Relaxed crystal structures

ReB2 (P63/mmc), relaxed in r2SCAN:
{"group": "P6_3/mmc", "cell": {"a": 2.903, "c": 7.461}, "sites": [["Re", "2c", "1/3", "2/3", 0.25], ["B", "4f", "1/3", "2/3", 0.5481]]}

CrB2 (P63/mmc), relaxed in r2SCAN:
{"group": "P6_3/mmc", "cell": {"a": 2.791, "c": 7.156}, "sites": [["Cr", "2c", "1/3", "2/3", 0.25], ["B", "4f", "1/3", "2/3", 0.546]]}

BeB2 (F-43m), relaxed in r2SCAN:
{"group": "F-43m", "cell": {"a": 4.307}, "sites": [["Be", "4b", 0.5, 0.5, 0.5], ["B", "4a", 0, 0, 0], ["B", "4c", 0.25, 0.25, 0.25]]}

ReB2 (R-3m), relaxed in r2SCAN:
{"group": "R-3m", "cell": {"a": 2.911, "c": 11.199}, "sites": [["Re", "3a", 0, 0, 0], ["B", "6c", 0, 0, 0.1978]]}

WB2 (R-3m), relaxed in r2SCAN:
{"group": "R-3m", "cell": {"a": 2.928, "c": 11.561}, "sites": [["W", "3a", 0, 0, 0], ["B", "6c", 0, 0, 0.1945]]}

ReB2 (P63/mmc), relaxed in r2SCAN:
{"group": "P6_3/mmc", "cell": {"a": 2.903, "c": 14.952}, "sites": [["Re", "2a", 0, 0, 0], ["Re", "2c", "1/3", "2/3", 0.25], ["B", "4e", 0, 0, 0.1492], ["B", "4f", "1/3", "2/3", 0.1022]]}
